Relaxed surfaces of V6C5 (P3112)

Miller indices refer to the conventional cell with roughly a = 5.1 Å, c = 14.4 Å. A slab's termination, or an adsorbate's site, needn't be the most stable one. Unless it was free, the lattice is the bulk crystal's, which may come from another functional.

A (2-1-14) slab with O added as an adsorbate (60 C, 1 O and 72 V atoms), relaxed in r2SCAN with the first 66 atoms held:
133
Lattice="8.8037 0 0 0 17.5451 0 0 0 21.1002" pbc="T T F"
C 5.366 0.402 6.11
C 8.314 0.507 6.121
C 2.39 3.365 6.095
C 5.417 3.366 6.087
C 8.303 6.304 6.089
C 2.388 9.224 6.102
C 5.414 9.223 6.096
C 8.34 12.103 6.109
C 5.392 12.209 6.123
C 2.506 15.068 6.099
C 8.297 15.07 6.085
C 2.461 0.461 6.167
C 2.455 6.298 6.158
C 5.351 6.299 6.161
C 2.444 12.161 6.163
V 1.108 1.806 6.33
V 6.684 1.822 6.318
V 3.915 1.96 6.277
V 1.082 4.911 6.302
V 6.731 4.914 6.301
V 1.112 7.686 6.319
V 6.698 7.682 6.324
V 3.902 7.784 6.332
V 3.913 10.607 6.322
V 1.082 10.826 6.346
V 6.734 10.77 6.291
V 3.788 13.519 6.33
V 7.025 13.528 6.323
V 0.989 13.653 6.271
V 0.985 16.454 6.325
V 6.963 16.617 6.295
V 3.821 16.666 6.349
V 3.904 4.81 6.356
V 8.307 6.29 8.119
V 8.311 0.49 8.165
C 6.832 1.901 8.248
V 2.38 9.246 8.249
V 5.39 12.183 8.159
C 6.88 13.598 8.247
V 5.468 0.348 8.3
V 2.345 0.389 8.348
C 0.968 1.903 8.259
V 2.363 3.391 8.258
V 5.449 3.389 8.257
C 0.965 4.83 8.265
C 3.904 4.815 8.257
C 6.846 4.826 8.266
V 5.451 6.241 8.325
V 2.364 6.255 8.33
C 0.973 7.739 8.264
C 6.832 7.744 8.251
V 5.455 9.304 8.284
C 0.984 10.687 8.261
C 3.929 10.666 8.273
C 6.843 10.676 8.263
V 8.232 12.038 8.294
C 3.924 13.592 8.275
V 2.515 15.087 8.255
V 8.245 15.155 8.288
C 0.972 16.512 8.274
C 3.91 16.536 8.266
C 6.858 16.525 8.27
V 8.307 3.382 8.415
V 8.312 9.159 8.372
V 2.556 12.092 8.351
V 5.384 15.018 8.383
V 3.902 4.802 10.207
V 0.986 10.707 10.215
V 3.91 16.561 10.225
C 2.424 0.432 10.348
C 5.379 0.436 10.335
V 1.056 1.946 10.28
V 6.757 1.933 10.275
C 5.364 3.349 10.331
C 2.444 3.353 10.329
C 8.306 3.355 10.341
V 1.031 4.79 10.331
V 6.779 4.788 10.33
C 2.428 6.28 10.348
C 5.372 6.278 10.337
V 1.067 7.825 10.306
V 6.744 7.784 10.262
C 2.454 9.199 10.333
C 5.375 9.215 10.324
C 8.311 9.183 10.342
V 3.842 10.57 10.313
V 6.918 10.636 10.347
C 8.328 12.131 10.326
V 6.96 13.631 10.25
V 3.831 13.686 10.307
C 2.442 15.048 10.339
C 5.387 15.037 10.34
C 8.332 15.058 10.327
V 1.056 16.418 10.317
V 3.912 7.706 10.409
C 2.479 12.127 10.354
V 0.989 13.542 10.446
V 6.779 16.477 10.352
V 3.904 1.863 10.462
V 8.307 3.35 12.238
V 8.303 0.407 12.302
V 2.283 0.518 12.275
V 5.525 0.51 12.279
V 2.393 3.32 12.286
V 5.424 3.312 12.285
V 8.325 6.218 12.312
V 2.322 6.311 12.269
V 5.48 6.334 12.259
V 8.216 9.032 12.263
V 2.552 9.099 12.305
V 5.386 9.267 12.268
V 5.396 12.07 12.338
V 2.625 12.196 12.279
V 8.193 12.203 12.272
V 5.484 14.9 12.255
V 2.332 14.954 12.313
V 8.315 15.117 12.278
C 3.916 7.729 12.434
C 6.848 7.709 12.435
C 6.847 13.563 12.437
C 3.902 1.8 12.489
C 0.952 1.885 12.451
C 6.853 1.888 12.454
C 0.969 4.813 12.475
O 3.892 4.777 12.462
C 6.834 4.816 12.465
C 0.974 7.768 12.503
C 3.893 10.661 12.517
C 6.914 10.653 12.505
C 0.992 13.517 12.481
C 3.94 13.619 12.493
C 1.011 16.504 12.512
C 6.796 16.503 12.504

A (2-1-14) slab (60 C and 72 V atoms), relaxed in HSE06+D4 with the first 66 atoms held:
132
Lattice="8.8037 0 0 0 17.5451 0 0 0 21.1002" pbc="T T F"
C 5.366 0.402 6.11
C 8.314 0.507 6.121
C 2.39 3.365 6.095
C 5.417 3.366 6.087
C 8.303 6.304 6.089
C 2.388 9.224 6.102
C 5.414 9.223 6.096
C 8.34 12.103 6.109
C 5.392 12.209 6.123
C 2.506 15.068 6.099
C 8.297 15.07 6.085
C 2.461 0.461 6.167
C 2.455 6.298 6.158
C 5.351 6.299 6.161
C 2.444 12.161 6.163
V 1.108 1.806 6.33
V 6.684 1.822 6.318
V 3.915 1.96 6.277
V 1.082 4.911 6.302
V 6.731 4.914 6.301
V 1.112 7.686 6.319
V 6.698 7.682 6.324
V 3.902 7.784 6.332
V 3.913 10.607 6.322
V 1.082 10.826 6.346
V 6.734 10.77 6.291
V 3.788 13.519 6.33
V 7.025 13.528 6.323
V 0.989 13.653 6.271
V 0.985 16.454 6.325
V 6.963 16.617 6.295
V 3.821 16.666 6.349
V 3.904 4.81 6.356
V 8.307 6.29 8.119
V 8.311 0.49 8.165
C 6.832 1.901 8.248
V 2.38 9.246 8.249
V 5.39 12.183 8.159
C 6.88 13.598 8.247
V 5.468 0.348 8.3
V 2.345 0.389 8.348
C 0.968 1.903 8.259
V 2.363 3.391 8.258
V 5.449 3.389 8.257
C 0.965 4.83 8.265
C 3.904 4.815 8.257
C 6.846 4.826 8.266
V 5.451 6.241 8.325
V 2.364 6.255 8.33
C 0.973 7.739 8.264
C 6.832 7.744 8.251
V 5.455 9.304 8.284
C 0.984 10.687 8.261
C 3.929 10.666 8.273
C 6.843 10.676 8.263
V 8.232 12.038 8.294
C 3.924 13.592 8.275
V 2.515 15.087 8.255
V 8.245 15.155 8.288
C 0.972 16.512 8.274
C 3.91 16.536 8.266
C 6.858 16.525 8.27
V 8.307 3.382 8.415
V 8.312 9.159 8.372
V 2.556 12.092 8.351
V 5.384 15.018 8.383
V 1.069 1.942 10.23
V 6.751 1.926 10.227
V 3.903 4.794 10.153
V 6.732 7.792 10.206
V 0.99 10.707 10.182
V 6.974 13.637 10.204
V 3.906 16.56 10.196
C 2.432 0.434 10.308
C 5.368 0.438 10.294
C 2.452 3.348 10.288
C 5.358 3.344 10.292
C 8.306 3.362 10.304
V 1.065 4.787 10.3
V 6.746 4.786 10.298
C 2.431 6.279 10.311
C 5.363 6.277 10.297
V 1.08 7.837 10.256
C 2.457 9.194 10.278
C 5.369 9.21 10.286
C 8.313 9.185 10.291
V 3.827 10.561 10.278
V 6.925 10.642 10.299
C 2.481 12.125 10.314
C 8.336 12.133 10.28
V 3.816 13.696 10.26
C 2.441 15.044 10.287
C 5.384 15.034 10.297
C 8.337 15.06 10.288
V 1.072 16.412 10.277
V 6.767 16.478 10.307
V 3.903 1.881 10.429
V 3.901 7.68 10.379
V 1.001 13.53 10.387
V 8.302 0.389 12.11
V 2.287 0.493 12.205
V 5.522 0.491 12.21
V 2.314 3.255 12.221
V 5.499 3.261 12.221
V 8.306 3.367 12.17
V 8.315 6.198 12.194
V 2.268 6.351 12.211
V 5.516 6.377 12.193
V 8.213 9.043 12.174
V 2.579 9.093 12.225
V 5.395 9.277 12.199
V 5.399 12.048 12.189
V 2.644 12.188 12.207
V 8.185 12.21 12.193
V 2.318 14.942 12.23
V 5.494 14.883 12.18
V 8.309 15.126 12.201
C 0.95 1.875 12.348
C 6.855 1.876 12.35
C 6.865 7.709 12.342
C 6.848 13.556 12.344
C 3.901 1.87 12.422
C 1.013 4.809 12.432
C 6.793 4.81 12.419
C 3.913 7.667 12.396
C 0.967 7.768 12.398
C 3.902 10.648 12.429
C 6.912 10.651 12.42
C 0.993 13.51 12.393
C 3.938 13.612 12.396
C 1.013 16.494 12.409
C 6.786 16.495 12.415

A (2-1-14) slab with O added as an adsorbate (60 C, 1 O and 72 V atoms), relaxed in HSE06+D4 with the first 66 atoms held:
133
Lattice="8.8037 0 0 0 17.5451 0 0 0 21.1002" pbc="T T F"
C 5.366 0.402 6.11
C 8.314 0.507 6.121
C 2.39 3.365 6.095
C 5.417 3.366 6.087
C 8.303 6.304 6.089
C 2.388 9.224 6.102
C 5.414 9.223 6.096
C 8.34 12.103 6.109
C 5.392 12.209 6.123
C 2.506 15.068 6.099
C 8.297 15.07 6.085
C 2.461 0.461 6.167
C 2.455 6.298 6.158
C 5.351 6.299 6.161
C 2.444 12.161 6.163
V 1.108 1.806 6.33
V 6.684 1.822 6.318
V 3.915 1.96 6.277
V 1.082 4.911 6.302
V 6.731 4.914 6.301
V 1.112 7.686 6.319
V 6.698 7.682 6.324
V 3.902 7.784 6.332
V 3.913 10.607 6.322
V 1.082 10.826 6.346
V 6.734 10.77 6.291
V 3.788 13.519 6.33
V 7.025 13.528 6.323
V 0.989 13.653 6.271
V 0.985 16.454 6.325
V 6.963 16.617 6.295
V 3.821 16.666 6.349
V 3.904 4.81 6.356
V 8.307 6.29 8.119
V 8.311 0.49 8.165
C 6.832 1.901 8.248
V 2.38 9.246 8.249
V 5.39 12.183 8.159
C 6.88 13.598 8.247
V 5.468 0.348 8.3
V 2.345 0.389 8.348
C 0.968 1.903 8.259
V 2.363 3.391 8.258
V 5.449 3.389 8.257
C 0.965 4.83 8.265
C 3.904 4.815 8.257
C 6.846 4.826 8.266
V 5.451 6.241 8.325
V 2.364 6.255 8.33
C 0.973 7.739 8.264
C 6.832 7.744 8.251
V 5.455 9.304 8.284
C 0.984 10.687 8.261
C 3.929 10.666 8.273
C 6.843 10.676 8.263
V 8.232 12.038 8.294
C 3.924 13.592 8.275
V 2.515 15.087 8.255
V 8.245 15.155 8.288
C 0.972 16.512 8.274
C 3.91 16.536 8.266
C 6.858 16.525 8.27
V 8.307 3.382 8.415
V 8.312 9.159 8.372
V 2.556 12.092 8.351
V 5.384 15.018 8.383
V 6.74 1.931 10.233
V 1.082 1.953 10.234
V 3.89 4.802 10.19
V 6.733 7.786 10.217
V 0.996 10.709 10.179
V 6.98 13.636 10.206
V 3.902 16.556 10.196
C 2.423 0.431 10.305
C 5.373 0.433 10.29
C 2.456 3.346 10.277
C 5.352 3.342 10.284
C 8.305 3.356 10.303
V 1.058 4.787 10.29
V 6.75 4.787 10.286
C 2.428 6.281 10.304
C 5.365 6.278 10.292
V 1.082 7.828 10.261
C 2.457 9.194 10.281
C 5.368 9.213 10.284
C 8.311 9.184 10.3
V 3.826 10.562 10.276
V 6.917 10.652 10.305
C 2.485 12.126 10.316
C 8.341 12.134 10.282
V 3.817 13.7 10.262
C 2.444 15.044 10.287
C 5.384 15.03 10.297
C 8.337 15.064 10.287
V 1.08 16.405 10.277
V 6.756 16.473 10.305
V 3.902 1.85 10.41
V 3.904 7.695 10.352
V 1.007 13.532 10.391
V 8.298 0.406 12.15
V 2.271 0.517 12.201
V 5.532 0.506 12.204
V 2.375 3.323 12.203
V 5.444 3.306 12.202
V 8.307 3.352 12.158
V 8.331 6.215 12.171
V 2.301 6.316 12.195
V 5.495 6.347 12.18
V 8.205 9.03 12.186
V 2.557 9.093 12.225
V 5.39 9.264 12.189
V 5.418 12.038 12.199
V 2.653 12.19 12.209
V 8.199 12.21 12.197
V 2.319 14.944 12.236
V 5.496 14.882 12.18
V 8.309 15.131 12.198
C 3.914 7.73 12.344
C 6.847 7.71 12.346
C 6.853 13.555 12.346
C 3.901 1.798 12.394
C 0.949 1.884 12.359
C 6.851 1.886 12.365
C 0.966 4.811 12.395
O 3.889 4.765 12.369
C 6.83 4.819 12.378
C 0.973 7.765 12.413
C 6.925 10.649 12.429
C 3.903 10.656 12.43
C 0.998 13.515 12.397
C 3.944 13.61 12.397
C 1.008 16.499 12.416
C 6.799 16.5 12.419
